Relaxed structures from a DFT study of interstitial H in amorphous In-Ga-Zn oxide (In:Ga:Zn = 2:1:3)

They can include metastable forms and reference structures, such as a clean host or a free molecule. Learned potentials proposed many of the starting structures, and made any amorphous part.

A periodic cell (Ga12HIn24O90Zn36, charge -1), relaxed in r2SCAN:
163
Lattice="12.759 0 0 0 12.759 0 0 0 12.759" pbc="T T T"
Zn 4.637 3.392 0.12
O 3.299 2.002 0.203
O 0.804 2.974 0.228
O 7.131 4.709 0.21
Zn 9.29 0.422 0.254
O 5.723 0.507 0.343
O 9.947 3.828 0.404
Zn 1.183 11.582 0.448
Ga 12.063 9.162 0.541
O 3.41 4.838 0.696
Zn 10.603 5.724 0.722
O 10.861 10.568 0.828
Zn 6.568 11.521 0.799
Zn 11.723 2.76 0.898
Ga 8.219 3.418 0.91
O 0.883 9.804 1.149
In 1.291 4.845 1.169
O 5.913 7.142 1.211
O 5.359 10.02 1.212
Zn 2.185 8.47 1.319
O 11.374 7.758 1.481
O 0.949 0.246 1.648
Zn 1.956 1.871 1.635
O 12.03 4.783 1.735
Zn 6.123 5.325 1.817
Zn 9.399 8.045 1.771
O 5.422 3.373 1.946
O 9.106 6.161 1.919
O 9.182 12.566 2.103
O 1.592 6.751 2.174
In 5.837 1.333 2.342
O 8.025 2.479 2.499
Zn 5.652 8.516 2.496
Zn 4.296 10.902 2.493
Ga 10.107 11.045 2.455
O 11.43 2.1 2.782
O 3.674 1.407 2.94
Zn 12.505 7.31 2.941
O 3.48 8.614 2.917
O 9.17 9.539 2.947
O 5.904 12.012 2.863
Zn 9.642 1.416 3.032
Zn 12.553 0.486 3.14
O 1.764 3.628 3.069
In 3.84 3.607 3.274
Ga 3.022 6.827 3.332
O 4.405 5.673 3.429
Ga 8.771 5.742 3.605
O 2.864 11.226 3.603
In 11.664 4.114 3.658
O 7.074 5.008 3.703
O 11.3 11.639 3.8
Ga 2.868 0.238 4.112
O 0.286 8.868 4.075
O 6.44 8.254 4.225
O 12.175 6.054 4.317
O 1.21 0.933 4.476
O 6.218 1.526 4.461
Zn 5.966 6.384 4.491
In 7.786 3.003 4.637
O 9.618 4.327 4.557
In 2.242 9.464 4.621
O 9.166 7.038 4.831
Ga 12.007 10.164 4.842
In 8.424 8.986 4.859
In 6.096 12.14 4.938
O 9.365 1.445 5.026
O 2.5 7.081 5.076
O 7.991 11.161 5.166
In 1.566 3.054 5.436
O 12.301 3.371 5.439
O 3.711 3.47 5.413
O 3.995 0.109 5.619
In 9.803 12.143 5.593
O 10.423 9.911 5.758
O 0.605 10.944 5.811
In 0.623 6.52 5.869
Zn 10.894 2.246 6.09
Zn 3.552 5.539 6.109
Zn 9.717 5.729 6.112
Zn 0.705 0.096 6.244
O 5.498 10.319 6.222
In 5.127 1.979 6.308
O 5.298 6.359 6.336
O 6.76 3.331 6.431
O 11.479 0.358 6.476
Zn 5.679 8.363 6.55
O 2.811 9.544 6.599
O 1.815 5.037 6.852
O 7.726 8.668 6.913
O 6.309 0.017 7.028
O 1.422 1.736 6.987
O 11.428 5.729 7.08
O 0.044 8.109 7.126
In 3.829 11.288 7.124
Zn 6.544 5.043 7.21
H 11.662 4.81 7.319
In 7.367 10.851 7.259
O 8.441 5.542 7.599
In 1.022 9.945 7.71
O 9.349 11.579 7.731
Zn 10.365 9.798 7.766
O 10.655 2.949 7.903
O 2.03 11.97 8.148
O 4.397 1.779 8.296
Ga 11.771 7.146 8.302
Zn 8.179 7.413 8.365
Zn 9.206 3.992 8.528
In 11.198 12.726 8.478
O 5.274 8.171 8.585
O 11.946 10.692 8.585
O 10.196 8.002 8.668
In 2.218 1.415 8.784
Zn 5.549 0.247 8.863
Zn 1.558 4.895 8.886
O 5.567 4.961 8.923
Ga 12.228 3.084 9.017
O 7.268 10.293 9.234
O 4.478 11.183 9.189
O 12.707 1.262 9.417
Ga 4.742 6.602 9.362
Zn 4.491 3.338 9.529
O 0.144 6.428 9.516
Ga 5.569 9.72 9.601
O 1.726 9.485 9.665
O 2.529 3.381 9.844
O 2.945 6.343 9.765
O 6.934 0.381 10.082
O 10.207 0.114 10.244
In 8.466 11.738 10.189
O 8.593 3.692 10.268
O 7.872 6.963 10.313
In 2.271 11.409 10.301
O 11.424 3.554 10.646
Zn 11.798 10.444 10.558
O 2.757 0.682 10.651
O 9.841 10.024 10.663
In 6.949 4.833 10.836
In 1.214 7.817 10.79
In 9.816 7.875 10.895
Zn 12.227 5.277 11.083
Zn 12.011 0.577 11.208
O 5.549 3.161 11.166
O 5.331 6.335 11.177
O 5.647 9.296 11.352
O 0.321 11.712 11.363
Zn 6.608 1.505 11.549
Ga 9.856 2.92 11.486
O 12.15 8.729 11.491
Zn 2.033 2.515 11.55
O 10.65 6.203 11.635
In 3.339 6.118 11.901
O 1.114 5.936 12.008
In 6.734 7.694 12.139
Zn 3.897 0.304 12.339
O 2.868 8.152 12.275
O 3.077 11.29 12.34
O 10.871 1.447 12.44
O 8.263 2.007 12.406
Zn 4.128 9.668 12.432
O 8.102 11.697 12.388
Zn 9.261 10.212 12.544
O 8.641 8.393 12.723

A periodic cell (Ga12HIn24O90Zn36, charge -1), relaxed in HSE06:
163
Lattice="12.759 0 0 0 12.759 0 0 0 12.759" pbc="T T T"
Zn 4.625 3.384 0.128
O 3.288 1.996 0.198
O 0.795 2.991 0.197
O 7.133 4.69 0.221
Zn 9.293 0.423 0.254
O 5.711 0.511 0.357
O 9.943 3.831 0.416
Zn 1.172 11.58 0.451
Ga 12.071 9.159 0.551
O 3.405 4.846 0.658
Zn 10.606 5.727 0.735
O 10.858 10.552 0.847
Zn 6.558 11.529 0.799
Zn 11.724 2.76 0.889
Ga 8.223 3.408 0.921
In 1.292 4.847 1.144
O 5.925 7.14 1.207
O 0.885 9.804 1.16
O 5.341 10.03 1.213
Zn 2.177 8.457 1.314
O 11.381 7.767 1.499
O 0.95 0.256 1.644
Zn 1.942 1.891 1.63
O 12.041 4.784 1.741
Zn 6.139 5.322 1.817
Zn 9.408 8.05 1.771
O 9.116 6.169 1.935
O 5.406 3.365 1.959
O 9.206 12.571 2.102
O 1.593 6.741 2.172
In 5.808 1.327 2.355
O 8.029 2.487 2.512
Zn 5.645 8.513 2.484
Zn 4.301 10.911 2.512
Ga 10.109 11.045 2.468
O 11.429 2.107 2.772
O 3.472 8.608 2.923
O 5.902 12.016 2.883
O 3.682 1.395 2.955
Zn 9.644 1.418 3.043
O 1.781 3.608 3.002
Zn 12.515 7.309 2.956
O 9.166 9.545 2.954
Zn 12.566 0.504 3.141
In 3.83 3.598 3.274
Ga 3.009 6.83 3.336
O 4.373 5.661 3.468
Ga 8.772 5.742 3.611
O 2.87 11.223 3.628
In 11.67 4.115 3.651
O 7.076 5.016 3.697
O 11.294 11.645 3.812
Ga 2.88 0.235 4.13
O 0.287 8.893 4.068
O 6.444 8.257 4.215
O 12.19 6.043 4.327
O 1.226 0.929 4.485
O 6.224 1.522 4.459
Zn 5.964 6.389 4.486
In 7.783 3.001 4.63
O 9.62 4.329 4.553
In 2.233 9.462 4.613
O 9.15 7.038 4.836
Ga 12.005 10.173 4.847
In 8.421 8.987 4.854
In 6.114 12.144 4.948
O 9.362 1.446 5.032
O 2.474 7.092 5.071
O 8.001 11.163 5.164
O 12.321 3.335 5.398
O 3.695 3.437 5.396
In 1.57 3.044 5.47
O 4.014 0.098 5.632
In 9.802 12.148 5.6
O 10.422 9.908 5.748
O 0.585 10.946 5.835
In 0.622 6.506 5.88
Zn 10.889 2.259 6.105
Zn 3.554 5.546 6.072
Zn 9.715 5.732 6.114
Zn 0.688 0.099 6.241
O 5.51 10.332 6.23
In 5.134 1.97 6.296
O 5.301 6.357 6.331
O 6.738 3.341 6.397
O 11.462 0.368 6.494
Zn 5.698 8.367 6.556
O 2.801 9.559 6.578
O 1.822 5.02 6.81
O 7.735 8.68 6.907
O 6.358 0.028 7.01
O 1.456 1.711 6.992
O 11.425 5.74 7.089
O 0.053 8.104 7.117
In 3.829 11.274 7.122
Zn 6.542 5.038 7.218
In 7.379 10.856 7.253
H 11.609 4.825 7.371
O 8.438 5.544 7.602
Zn 10.366 9.796 7.75
In 1.028 9.939 7.709
O 9.358 11.575 7.707
O 10.665 3.026 7.884
O 2.044 11.954 8.162
O 4.422 1.771 8.279
Ga 11.771 7.163 8.298
Zn 8.192 7.414 8.364
In 11.203 12.692 8.479
Zn 9.212 4.014 8.567
O 5.293 8.166 8.591
O 11.95 10.675 8.586
O 10.196 8.006 8.674
Zn 5.586 0.237 8.84
In 2.242 1.412 8.781
Zn 1.478 4.794 8.843
O 5.578 4.969 8.936
Ga 12.233 3.099 9.023
O 7.282 10.303 9.222
O 4.516 11.184 9.15
O 12.673 1.258 9.398
Ga 4.75 6.607 9.376
Zn 4.517 3.328 9.522
O 0.135 6.47 9.519
Ga 5.587 9.724 9.588
O 1.724 9.492 9.661
O 2.569 3.361 9.832
O 2.961 6.366 9.779
O 6.941 0.367 10.096
O 10.209 0.049 10.234
In 8.457 11.722 10.213
O 8.567 3.7 10.29
O 7.87 6.97 10.325
In 2.224 11.416 10.303
O 2.736 0.672 10.638
O 11.383 3.576 10.631
Zn 11.788 10.426 10.561
O 9.833 9.994 10.68
In 1.222 7.819 10.781
In 6.932 4.83 10.861
In 9.79 7.865 10.903
Zn 12.219 5.298 11.059
Zn 11.994 0.58 11.188
O 5.553 3.157 11.176
O 5.342 6.334 11.187
O 5.649 9.295 11.338
O 0.304 11.715 11.366
Zn 2.039 2.524 11.538
Ga 9.849 2.941 11.499
O 12.186 8.74 11.51
Zn 6.617 1.504 11.555
O 10.659 6.232 11.652
In 3.332 6.129 11.883
O 1.115 5.946 12.002
In 6.726 7.703 12.137
Zn 3.884 0.303 12.331
O 2.87 8.154 12.276
O 3.066 11.29 12.312
O 10.859 1.459 12.417
O 8.265 2.008 12.418
Zn 4.127 9.676 12.414
O 8.106 11.687 12.398
Zn 9.267 10.202 12.556
O 8.623 8.39 12.73

A periodic cell (Ga12HIn24O90Zn36, charge -1), relaxed in r2SCAN:
163
Lattice="12.759 0 0 0 12.759 0 0 0 12.759" pbc="T T T"
O 3.196 2.052 0.08
Zn 4.561 3.436 0.138
O 10.075 3.695 0.113
Zn 9.38 0.34 0.224
O 7.273 4.638 0.156
O 0.7 3.099 0.305
O 5.694 0.6 0.411
Ga 12.051 9.229 0.539
Zn 1.25 11.658 0.54
Zn 10.525 5.642 0.588
O 3.354 4.901 0.685
Zn 11.645 2.695 0.809
Ga 8.389 3.323 0.754
O 10.85 10.634 0.815
Zn 6.533 11.598 0.9
O 0.886 9.855 1.099
In 1.215 4.955 1.169
O 5.974 7.076 1.234
O 5.353 10.018 1.247
Zn 2.176 8.522 1.329
O 11.353 7.816 1.433
Zn 1.9 1.966 1.595
O 11.942 4.941 1.738
O 1.018 0.27 1.838
Zn 6.324 5.245 1.754
Zn 9.412 8.037 1.752
O 9.098 6.142 1.859
O 5.314 3.464 2.002
O 9.153 12.569 2.08
O 1.55 6.824 2.172
In 5.745 1.404 2.373
O 8.061 2.54 2.413
Zn 5.644 8.489 2.481
Zn 4.23 10.869 2.527
Ga 10.088 11.058 2.45
O 11.428 2.084 2.727
O 5.816 12.043 2.849
O 3.581 1.452 2.919
O 1.653 3.681 2.944
Zn 12.411 7.273 2.914
O 3.482 8.631 2.912
O 9.169 9.54 2.94
Zn 9.62 1.426 2.986
Zn 12.583 0.572 3.3
In 3.687 3.632 3.331
Ga 2.905 6.911 3.403
In 11.775 4.088 3.594
Ga 8.832 5.721 3.573
O 2.783 11.246 3.622
O 7.092 5.029 3.659
O 4.152 5.665 3.849
O 11.25 11.667 3.819
O 0.181 8.911 3.933
Ga 2.797 0.281 4.108
O 6.452 8.242 4.207
O 12.151 6.032 4.316
O 6.254 1.517 4.451
O 9.656 4.296 4.503
Zn 5.979 6.374 4.452
In 7.795 3.031 4.585
In 2.099 9.514 4.668
O 1.221 0.955 4.835
O 9.186 7.026 4.797
Ga 11.901 10.114 4.791
In 8.424 8.977 4.862
In 6.055 12.136 4.915
O 9.331 1.419 4.962
O 2.289 7.289 5.103
O 7.94 11.2 5.18
O 3.568 3.261 5.439
O 12.33 3.257 5.356
O 4.012 0.126 5.527
In 9.783 12.135 5.563
O 10.348 9.889 5.75
In 1.527 3.107 5.823
O 0.509 10.83 5.783
Zn 10.85 2.218 5.959
Zn 3.548 5.805 5.99
In 0.471 6.488 5.96
Zn 9.927 5.763 6.066
O 5.479 10.3 6.163
In 5.126 1.962 6.315
O 5.349 6.407 6.324
O 6.723 3.359 6.357
Zn 0.612 12.681 6.423
O 11.445 0.336 6.508
Zn 5.743 8.373 6.516
O 2.749 9.654 6.643
O 1.932 5.18 6.849
O 7.766 8.72 6.925
O 11.49 5.686 7.127
In 3.842 11.361 7.062
Zn 6.586 5.063 7.175
O 12.729 8.147 7.179
O 6.034 12.727 7.166
In 7.28 10.89 7.28
O 8.477 5.586 7.516
In 0.941 9.932 7.717
O 9.271 11.569 7.686
O 0.952 2.777 7.828
O 10.504 2.777 7.775
Zn 10.333 9.778 7.765
O 1.976 12.312 7.878
O 4.225 1.97 8.22
Ga 11.72 7.051 8.299
Zn 9.271 4.069 8.421
Zn 8.202 7.404 8.352
In 10.859 12.715 8.528
O 5.436 8.122 8.567
O 11.872 10.757 8.573
Ga 12.069 2.731 8.737
O 10.205 8.026 8.741
O 5.659 4.969 8.922
Zn 1.869 5.148 8.858
In 2.174 1.494 8.955
Zn 5.118 0.279 9.066
O 4.295 10.931 9.127
O 12.496 0.977 9.265
O 7.22 10.356 9.264
Ga 4.875 6.608 9.393
Zn 4.519 3.402 9.543
O 0.231 6.362 9.457
Ga 5.562 9.666 9.6
O 1.596 9.528 9.676
O 3.055 6.511 9.764
O 2.577 3.626 9.937
O 9.653 0.713 10.051
O 8.653 3.641 10.149
O 6.568 0.304 10.219
O 3.42 0.422 10.295
O 7.911 6.959 10.324
In 2.414 11.323 10.345
In 8.259 11.888 10.268
O 11.562 3.456 10.352
Zn 11.874 10.521 10.543
O 9.861 10.277 10.634
In 7.054 4.807 10.803
In 1.148 7.82 10.805
In 9.87 7.947 10.893
H 1.256 1.435 10.967
Zn 12.213 5.193 10.974
Ga 9.873 2.504 11.128
O 5.546 3.223 11.201
O 5.385 6.296 11.21
Zn 12.497 0.74 11.252
O 5.613 9.229 11.353
O 0.476 11.689 11.379
O 10.697 6.207 11.536
O 12.075 8.772 11.47
Zn 6.56 1.563 11.6
Zn 1.886 2.828 11.584
In 3.362 6.184 11.898
O 1.105 5.945 11.95
In 6.769 7.673 12.141
Zn 3.94 0.396 12.253
O 10.995 1.26 12.298
O 8.326 1.883 12.31
O 2.834 8.206 12.265
O 3.12 11.355 12.411
O 8.034 11.693 12.435
Zn 4.146 9.698 12.469
Zn 9.262 10.258 12.506
O 8.679 8.423 12.678

A periodic cell (Ga12HIn24O90Zn36, charge -1), relaxed in HSE06:
163
Lattice="12.759 0 0 0 12.759 0 0 0 12.759" pbc="T T T"
O 3.196 2.04 0.065
Zn 4.553 3.431 0.147
O 10.08 3.705 0.106
Zn 9.381 0.346 0.224
O 7.275 4.629 0.166
O 0.701 3.115 0.255
O 5.686 0.6 0.435
Ga 12.05 9.227 0.55
Zn 1.248 11.648 0.525
O 3.356 4.911 0.637
Zn 10.541 5.65 0.6
Zn 11.658 2.708 0.805
Ga 8.405 3.333 0.767
O 10.842 10.619 0.829
Zn 6.523 11.601 0.914
In 1.229 4.95 1.144
O 0.887 9.848 1.097
O 5.995 7.079 1.227
Zn 2.173 8.509 1.324
O 5.337 10.025 1.256
O 11.358 7.82 1.449
Zn 1.897 1.97 1.575
O 11.963 4.92 1.734
O 1.002 0.277 1.804
Zn 6.33 5.241 1.756
Zn 9.415 8.037 1.751
O 9.115 6.14 1.875
O 5.293 3.447 2.022
O 9.178 12.577 2.08
O 1.561 6.809 2.166
In 5.672 1.38 2.39
O 8.111 2.583 2.433
Zn 5.652 8.485 2.472
Ga 10.08 11.056 2.458
Zn 4.225 10.854 2.563
O 11.44 2.096 2.724
O 3.562 1.433 2.941
O 1.687 3.666 2.873
Zn 12.432 7.277 2.919
O 3.472 8.628 2.917
O 9.153 9.543 2.94
O 5.796 12.034 2.881
Zn 9.634 1.432 2.993
Zn 12.603 0.584 3.29
In 3.679 3.623 3.354
Ga 2.896 6.915 3.408
In 11.762 4.094 3.592
Ga 8.825 5.723 3.581
O 7.087 5.042 3.66
O 2.775 11.242 3.655
O 11.238 11.66 3.826
O 4.126 5.66 3.87
O 0.18 8.925 3.938
Ga 2.8 0.273 4.147
O 6.451 8.243 4.209
O 12.183 6.019 4.308
O 6.249 1.516 4.437
O 9.654 4.304 4.508
Zn 5.965 6.375 4.463
In 7.79 3.027 4.568
In 2.079 9.518 4.675
O 1.218 0.936 4.85
O 9.176 7.028 4.799
Ga 11.894 10.119 4.797
In 8.421 8.975 4.859
In 6.066 12.146 4.934
O 9.327 1.418 4.963
O 2.271 7.296 5.103
O 7.939 11.202 5.177
O 12.347 3.243 5.33
O 3.538 3.201 5.433
O 4.024 0.111 5.551
In 9.775 12.136 5.558
O 10.341 9.877 5.737
O 0.489 10.822 5.807
In 1.518 3.097 5.854
Zn 10.853 2.216 5.961
Zn 3.528 5.866 5.997
In 0.462 6.478 5.963
Zn 9.91 5.756 6.071
O 5.482 10.315 6.186
In 5.133 1.956 6.309
O 6.705 3.364 6.319
O 5.345 6.413 6.335
Zn 0.592 12.675 6.446
O 11.42 0.329 6.518
Zn 5.765 8.38 6.529
O 2.728 9.658 6.638
O 1.926 5.178 6.846
O 7.777 8.729 6.925
O 11.49 5.707 7.115
In 3.826 11.343 7.063
Zn 6.583 5.05 7.176
O 12.738 8.137 7.176
O 6.078 12.75 7.151
In 7.286 10.897 7.275
O 8.474 5.576 7.524
Zn 10.329 9.766 7.747
In 0.928 9.915 7.721
O 9.27 11.554 7.653
O 0.944 2.725 7.831
O 10.511 2.806 7.763
O 1.985 12.323 7.888
O 4.257 1.973 8.216
Ga 11.727 7.055 8.298
Zn 9.271 4.063 8.445
Zn 8.219 7.394 8.353
In 10.819 12.687 8.528
O 5.451 8.128 8.578
O 11.86 10.741 8.57
Ga 12.057 2.701 8.741
O 10.211 8.015 8.748
In 2.222 1.507 8.94
O 5.685 4.976 8.937
Zn 1.888 5.178 8.863
Zn 5.146 0.276 9.049
O 4.296 10.93 9.111
O 12.43 0.951 9.254
O 7.21 10.388 9.255
Ga 4.904 6.613 9.4
Zn 4.541 3.409 9.546
O 0.24 6.384 9.457
Ga 5.566 9.677 9.596
O 1.591 9.539 9.675
O 3.086 6.522 9.757
O 2.6 3.636 9.909
O 9.623 0.674 10.053
O 8.647 3.643 10.17
O 6.543 0.286 10.264
O 3.428 0.416 10.278
O 11.555 3.467 10.336
O 7.915 6.957 10.337
In 2.403 11.34 10.324
In 8.232 11.883 10.3
Zn 11.873 10.507 10.538
O 9.852 10.245 10.643
In 7.054 4.805 10.825
In 1.143 7.838 10.817
H 1.253 1.462 10.853
In 9.858 7.945 10.896
Zn 12.211 5.209 10.963
Zn 12.479 0.737 11.224
Ga 9.877 2.527 11.153
O 5.556 3.228 11.211
O 5.395 6.302 11.215
O 5.625 9.231 11.345
O 0.475 11.701 11.363
O 10.71 6.232 11.547
O 12.092 8.779 11.485
Zn 6.569 1.571 11.62
Zn 1.903 2.822 11.558
O 1.115 5.966 11.938
In 3.365 6.203 11.877
In 6.771 7.679 12.137
Zn 3.947 0.387 12.232
O 10.99 1.278 12.282
O 8.331 1.894 12.329
O 2.839 8.21 12.26
O 3.115 11.351 12.376
Zn 4.155 9.707 12.457
Zn 9.263 10.249 12.51
O 8.037 11.685 12.453
O 8.674 8.416 12.679

A periodic cell (Ga12HIn24O90Zn36, charge -1), relaxed in r2SCAN:
163
Lattice="12.759 0 0 0 12.759 0 0 0 12.759" pbc="T T T"
O 0.775 2.95 0.033
O 3.294 2.034 0.113
Zn 4.635 3.437 0.139
Zn 9.289 0.443 0.249
O 7.141 4.695 0.197
O 9.943 3.842 0.347
O 5.724 0.577 0.385
Zn 1.176 11.604 0.409
Ga 12.068 9.153 0.541
O 3.441 4.908 0.607
Zn 10.635 5.704 0.74
Zn 11.722 2.773 0.811
O 10.874 10.565 0.807
Ga 8.244 3.43 0.919
Zn 6.573 11.597 0.871
In 1.328 4.843 0.953
O 0.896 9.825 1.096
O 5.892 7.108 1.217
O 5.347 10.073 1.221
Zn 2.201 8.502 1.313
Zn 1.922 1.889 1.512
O 11.379 7.728 1.451
O 12.101 4.719 1.641
O 1.051 0.208 1.695
Zn 6.2 5.296 1.833
Zn 9.401 7.98 1.797
O 5.327 3.443 2.019
O 9.148 6.093 1.971
O 1.623 6.731 2.062
O 9.252 12.603 2.099
In 5.854 1.425 2.382
Ga 10.122 11.046 2.431
O 8.057 2.493 2.503
Zn 5.614 8.515 2.473
Zn 4.346 10.925 2.566
O 11.58 2.037 2.732
O 1.72 3.575 2.757
Zn 12.528 7.178 2.867
O 3.503 8.586 2.877
O 9.199 9.525 2.918
O 5.946 12.09 2.876
O 3.683 1.402 2.97
Zn 9.743 1.476 2.994
Zn 12.669 0.411 3.215
Ga 2.965 6.829 3.31
In 3.717 3.534 3.411
In 12.392 3.88 3.556
O 7.126 4.998 3.715
O 4.25 5.61 3.705
Ga 8.905 5.638 3.678
O 2.947 11.203 3.714
O 11.332 11.58 3.783
O 0.261 8.788 3.932
Ga 2.906 0.248 4.17
O 12.394 5.858 4.21
O 6.469 8.267 4.183
Zn 6.028 6.4 4.424
O 6.273 1.619 4.516
In 2.199 9.424 4.636
O 1.238 0.77 4.668
In 7.889 2.992 4.707
O 9.632 4.236 4.708
In 8.473 8.931 4.838
Ga 11.977 10.019 4.755
O 9.26 6.992 4.855
O 9.441 1.381 4.966
O 2.404 7.202 5.029
In 6.169 12.188 4.951
O 8.031 11.151 5.122
O 12.537 3.185 5.475
O 3.744 3.422 5.54
In 9.875 12.1 5.516
O 4.089 0.153 5.642
O 10.42 9.83 5.707
O 0.596 10.733 5.734
Zn 3.631 5.62 5.921
In 0.573 6.501 5.883
Zn 10.942 2.248 5.981
Zn 9.859 5.653 6.18
O 5.546 10.353 6.198
O 5.372 6.415 6.284
Zn 0.721 12.61 6.277
O 11.575 0.312 6.442
In 5.243 2.013 6.378
In 1.61 3.075 6.429
Zn 5.732 8.398 6.513
O 2.851 9.546 6.616
O 7.031 3.271 6.678
O 1.999 5.206 6.876
O 7.769 8.672 6.901
O 6.403 0.049 7.041
O 11.555 5.749 7.037
Zn 6.549 5.107 7.146
O 0.035 8.146 7.1
In 3.846 11.296 7.055
In 7.421 10.844 7.225
O 8.438 5.524 7.569
O 9.399 11.533 7.629
H 12.344 4.619 7.688
Zn 10.407 9.743 7.705
In 1.033 9.892 7.691
O 10.297 2.567 7.835
O 1.942 12.099 7.892
Zn 8.702 3.621 8.203
O 0.16 3.975 8.221
Ga 11.745 7.118 8.233
O 4.485 1.807 8.328
Zn 8.243 7.356 8.321
In 11.087 12.666 8.412
O 5.297 8.233 8.543
In 2.219 1.521 8.575
O 11.95 10.676 8.569
O 10.199 8.008 8.683
Zn 5.575 0.236 8.858
O 5.568 5.004 8.877
Zn 1.747 5.16 8.938
Ga 11.713 2.842 9.001
O 4.404 11.226 9.142
O 7.217 10.372 9.21
O 12.592 1.235 9.311
Ga 4.809 6.661 9.322
Zn 4.494 3.386 9.529
O 0.168 6.524 9.495
O 1.755 9.581 9.646
Ga 5.53 9.77 9.576
O 2.545 3.52 9.798
O 3.006 6.524 9.756
O 8.511 3.603 10.138
O 10.17 0.046 10.225
O 6.876 0.353 10.166
In 2.234 11.514 10.233
O 7.881 6.96 10.309
In 8.406 11.717 10.276
O 2.676 0.772 10.466
Zn 11.746 10.459 10.54
O 11.334 3.61 10.594
O 9.794 10.009 10.694
In 6.984 4.856 10.803
In 1.217 7.907 10.774
In 9.809 7.863 10.89
Zn 12.214 5.333 10.989
O 5.376 6.371 11.139
Zn 11.967 0.557 11.161
O 5.542 3.22 11.168
O 5.636 9.322 11.329
O 0.306 11.738 11.332
Zn 2.042 2.517 11.409
Ga 9.772 2.955 11.433
O 12.148 8.763 11.479
Zn 6.574 1.572 11.557
O 10.664 6.213 11.649
O 1.148 5.974 11.888
In 3.397 6.236 11.873
In 6.725 7.715 12.139
O 2.873 8.242 12.249
O 3.079 11.377 12.247
Zn 3.916 0.338 12.354
O 10.837 1.476 12.36
O 8.248 2.022 12.402
Zn 4.133 9.763 12.416
O 8.104 11.683 12.454
Zn 9.244 10.173 12.589
O 8.629 8.356 12.75

A periodic cell (Ga12HIn24O90Zn36, charge -1), relaxed in HSE06:
163
Lattice="12.759 0 0 0 12.759 0 0 0 12.759" pbc="T T T"
O 0.78 2.962 0.011
O 8.61 8.355 -0.001
O 3.289 2.016 0.091
Zn 4.623 3.422 0.139
O 7.142 4.673 0.216
Zn 9.287 0.446 0.259
O 5.713 0.566 0.383
O 9.959 3.838 0.388
Zn 1.176 11.588 0.403
O 3.435 4.904 0.571
Ga 12.076 9.15 0.556
Zn 11.742 2.766 0.826
Zn 10.649 5.708 0.76
O 10.875 10.551 0.829
Ga 8.254 3.424 0.937
In 1.333 4.844 0.933
Zn 6.552 11.581 0.87
O 0.905 9.815 1.102
O 5.88 7.107 1.192
O 5.319 10.06 1.208
Zn 2.201 8.482 1.31
Zn 1.914 1.877 1.482
O 11.388 7.733 1.47
O 12.128 4.726 1.647
O 1.018 0.211 1.67
Zn 6.202 5.298 1.823
Zn 9.41 7.987 1.8
O 5.299 3.416 2.024
O 9.162 6.102 1.978
O 1.628 6.718 2.066
O 9.291 12.619 2.104
In 5.781 1.388 2.376
Ga 10.123 11.049 2.446
O 8.074 2.511 2.52
Zn 5.61 8.499 2.459
Zn 4.325 10.897 2.573
O 11.592 2.053 2.742
O 1.72 3.569 2.724
Zn 12.54 7.176 2.888
O 3.496 8.579 2.883
O 9.187 9.536 2.918
O 5.915 12.056 2.874
O 3.647 1.383 2.968
Zn 9.749 1.493 3.02
Zn 12.67 0.412 3.212
Ga 2.949 6.835 3.326
In 3.692 3.526 3.391
In 12.434 3.88 3.549
O 7.096 5.032 3.661
O 4.206 5.599 3.743
Ga 8.873 5.641 3.669
O 2.922 11.189 3.717
O 11.318 11.582 3.806
O 0.252 8.812 3.927
Ga 2.89 0.228 4.176
O 12.409 5.846 4.229
O 6.471 8.264 4.17
Zn 6.016 6.4 4.445
O 6.259 1.553 4.462
In 2.173 9.426 4.637
O 1.227 0.744 4.675
In 7.84 2.987 4.673
O 9.567 4.246 4.717
O 9.233 6.999 4.84
In 8.462 8.937 4.828
Ga 11.965 10.023 4.766
In 6.179 12.173 4.939
O 9.435 1.39 4.984
O 2.372 7.219 5.031
O 8.04 11.154 5.117
O 12.547 3.178 5.464
O 3.651 3.373 5.494
In 9.867 12.116 5.526
O 4.078 0.132 5.641
O 10.409 9.816 5.702
O 0.571 10.727 5.76
Zn 3.627 5.626 5.896
In 0.574 6.483 5.903
Zn 10.928 2.268 6.001
Zn 9.873 5.673 6.141
O 5.551 10.354 6.191
In 5.176 2.004 6.301
O 5.368 6.417 6.299
Zn 0.701 12.606 6.291
In 1.603 3.073 6.43
O 11.555 0.326 6.475
O 6.805 3.331 6.461
Zn 5.739 8.398 6.518
O 2.838 9.556 6.601
O 2.005 5.201 6.866
O 7.773 8.685 6.894
O 6.427 0.037 7.009
O 11.545 5.749 7.058
O 0.042 8.133 7.1
In 3.851 11.28 7.05
Zn 6.554 5.079 7.168
In 7.427 10.851 7.212
O 8.451 5.544 7.574
O 9.406 11.529 7.609
H 12.359 4.613 7.719
Zn 10.405 9.731 7.69
In 1.036 9.876 7.689
O 10.351 2.66 7.863
O 1.951 12.088 7.897
O 0.188 3.988 8.241
Ga 11.751 7.123 8.241
O 4.511 1.807 8.292
Zn 8.243 7.387 8.329
Zn 9.011 3.895 8.416
In 11.092 12.622 8.427
In 2.291 1.513 8.539
O 5.316 8.233 8.552
O 11.95 10.649 8.571
O 10.205 8.001 8.696
Zn 5.63 0.249 8.815
O 5.605 5.014 8.911
Zn 1.785 5.164 8.932
Ga 11.781 2.822 9.027
O 4.431 11.23 9.107
O 7.233 10.378 9.194
O 12.569 1.196 9.327
Ga 4.833 6.667 9.333
Zn 4.53 3.375 9.516
O 0.182 6.544 9.497
O 1.754 9.584 9.639
Ga 5.544 9.784 9.558
O 2.583 3.52 9.785
O 3.033 6.525 9.754
O 6.88 0.337 10.177
O 8.546 3.681 10.24
In 2.196 11.524 10.215
O 10.172 12.732 10.229
O 7.874 6.968 10.319
In 8.393 11.695 10.302
O 2.673 0.766 10.433
Zn 11.734 10.433 10.543
O 11.34 3.63 10.585
O 9.784 9.975 10.713
In 1.221 7.919 10.778
In 6.958 4.864 10.851
In 9.78 7.849 10.905
Zn 12.217 5.363 10.986
Zn 11.949 0.531 11.166
O 5.555 3.21 11.173
O 5.379 6.384 11.154
O 5.639 9.336 11.309
O 0.298 11.723 11.329
Zn 2.052 2.52 11.386
Ga 9.808 2.975 11.482
O 12.176 8.765 11.5
Zn 6.6 1.565 11.566
O 10.67 6.231 11.664
O 1.161 5.986 11.881
In 3.397 6.245 11.864
In 6.713 7.744 12.139
O 2.872 8.239 12.242
O 3.067 11.377 12.207
Zn 3.917 0.331 12.309
O 10.839 1.486 12.351
O 8.263 2.026 12.419
Zn 4.126 9.767 12.387
O 8.104 11.672 12.469
Zn 9.252 10.165 12.604
